Relaxed crystal structures

BiPtI (F-43m), relaxed in r2SCAN+rVV10:
{"group": "F-43m", "cell": {"a": 11.508}, "sites": [["Pt", "16e", 0.1245, 0.1245, 0.1245], ["Bi", "16e", 0.8908, 0.8908, 0.8908], ["I", "16e", 0.3731, 0.3731, 0.3731]]}

BiAu3I6 (R-3), relaxed in r2SCAN+rVV10:
{"group": "R-3", "cell": {"a": 7.445, "c": 23.013}, "sites": [["Bi", "3a", 0, 0, 0], ["Au", "9d", 0.5, 0, 0.5], ["I", "18f", 0.3454, 0.9881, 0.0725]]}

BiAu3I6 (R3), relaxed in r2SCAN+rVV10:
{"group": "R3", "cell": {"a": 7.459, "c": 22.971}, "sites": [["Bi", "3a", 0, 0, 0], ["Au", "9b", 0.276, 0.1378, 0.1689], ["I", "9b", 0.3422, 0.9897, 0.0748], ["I", "9b", 0.6542, 0.0148, 0.9294]]}

BiHg3I3 (P31m), relaxed in r2SCAN+rVV10:
{"group": "P31m", "cell": {"a": 8.165, "c": 4.338}, "sites": [["Bi", "1a", 0, 0, 0], ["Hg", "3c", 0.2916, 0, 0.6601], ["I", "3c", 0.558, 0, 0.263]]}

BiHg3I3 (R3m), relaxed in r2SCAN+rVV10:
{"group": "R3m", "cell": {"a": 14.526, "c": 4.44}, "sites": [["Bi", "3a", 0, 0, 0], ["Hg", "9b", 0.0924, 0.9076, 0.6595], ["I", "9b", 0.1725, 0.8275, 0.2364]]}

BiAu3I6 (R3), relaxed in r2SCAN+rVV10:
{"group": "R3", "cell": {"a": 13.068, "c": 7.772}, "sites": [["Bi", "3a", 0, 0, 0], ["Au", "9b", 0.1527, 0.0784, 0.5008], ["I", "9b", 0.1865, 0.2047, 0.2247], ["I", "9b", 0.1911, -0.0092, 0.7786]]}

BiAu3I6 (P-31m), relaxed in r2SCAN+rVV10:
{"group": "P-31m", "cell": {"a": 7.778, "c": 14.549}, "sites": [["Bi", "2c", "1/3", "2/3", 0], ["Au", "6j", 0.2086, 0.7914, 0.5], ["I", "6k", 0.3423, 0, 0.121], ["I", "6k", 0.3444, 0, 0.6548]]}

AuI (P-31m), relaxed in r2SCAN+rVV10:
{"group": "P-31m", "cell": {"a": 7.898, "c": 7.569}, "sites": [["Au", "6j", 0.2089, 0.7911, 0.5], ["I", "6k", 0.3457, 0, 0.7943]]}
